Relaxed point defects in MgSnO3 (R-3)

Each is one defect in a periodic cell, named by the atoms that it adds and removes. Nearby atoms may have rearranged, and its site needn't be the most stable one. Unless it was free, the lattice is the bulk crystal's, which may come from another functional.

One O vacancy (Mg16O47Sn16), relaxed in HSE06:
79
Lattice="5.2563 9.1042 0 5.2563 -9.1042 0 0 24.2778 -9.4036" pbc="T T T"
Sn 2.642 22.741 -9.162
Sn 5.243 27.302 -9.171
Sn 5.249 18.204 -9.141
Sn 7.885 22.761 -9.124
O 6.013 19.85 -8.252
O 3.68 21.264 -8.26
O 0.839 22.552 -8.256
O 3.369 24.403 -8.252
O 6.28 25.804 -8.279
O 3.437 27.139 -8.269
O 6.018 28.941 -8.267
O 6.277 16.707 -8.238
O 3.43 18.025 -8.24
O 8.947 21.282 -8.235
O 6.069 22.594 -8.249
O 8.658 24.429 -8.219
Mg 5.308 15.085 -7.463
Mg 2.627 19.738 -7.372
Mg 7.885 19.719 -7.38
Mg 5.219 24.255 -7.397
Mg 2.462 16.712 -6.81
Mg 5.249 12.133 -6.718
Mg 7.888 16.708 -6.723
Mg 5.252 21.228 -6.714
O 4.494 7.46 -5.862
O 7.051 9.26 -5.861
O 4.201 10.612 -5.85
O 1.866 12.026 -5.874
O 9.689 13.827 -5.866
O 4.443 13.935 -5.876
O 1.58 15.158 -5.861
O 6.815 15.158 -5.86
O 7.091 18.383 -5.884
O 4.177 19.722 -5.861
O 7.096 12.006 -5.85
Sn 5.167 18.03 -5.14
Sn 5.235 9.124 -4.959
Sn 7.881 13.648 -4.973
Sn 2.633 13.664 -4.976
Sn 2.562 10.601 -4.452
Sn 5.249 6.075 -4.447
Sn 7.903 10.608 -4.433
Sn 5.298 15.194 -4.379
O 6.303 4.584 -3.567
O 3.437 5.902 -3.56
O 0.755 10.412 -3.611
O 6.077 10.456 -3.551
O 3.379 12.271 -3.575
O 8.64 12.281 -3.553
O 3.443 15.034 -3.578
O 5.999 7.722 -3.549
O 3.667 9.147 -3.545
O 8.894 9.116 -3.53
O 6.3 13.668 -3.549
O 0.81 7.68 -3.449
Mg 5.254 2.999 -2.728
Mg 2.652 7.583 -2.66
Mg 7.864 7.593 -2.689
Mg 5.242 12.12 -2.693
Mg 5.256 -0.012 -2.108
Mg 2.627 4.535 -2.023
Mg 7.875 4.542 -2.033
Mg 5.254 9.102 -2.03
O 4.485 -4.693 -1.157
O 4.209 -1.557 -1.156
O 4.432 1.67 -1.168
O 9.697 1.678 -1.154
O 6.833 2.99 -1.174
O 4.489 4.413 -1.166
O 7.065 6.221 -1.169
O 7.094 -2.896 -1.12
O 1.842 -0.148 -1.139
O 7.128 -0.144 -1.139
O 1.57 2.991 -1.148
O 4.214 7.562 -1.132
Sn 5.265 -3.04 -0.268
Sn 2.623 1.504 -0.27
Sn 7.883 1.51 -0.286
Sn 5.256 6.053 -0.27
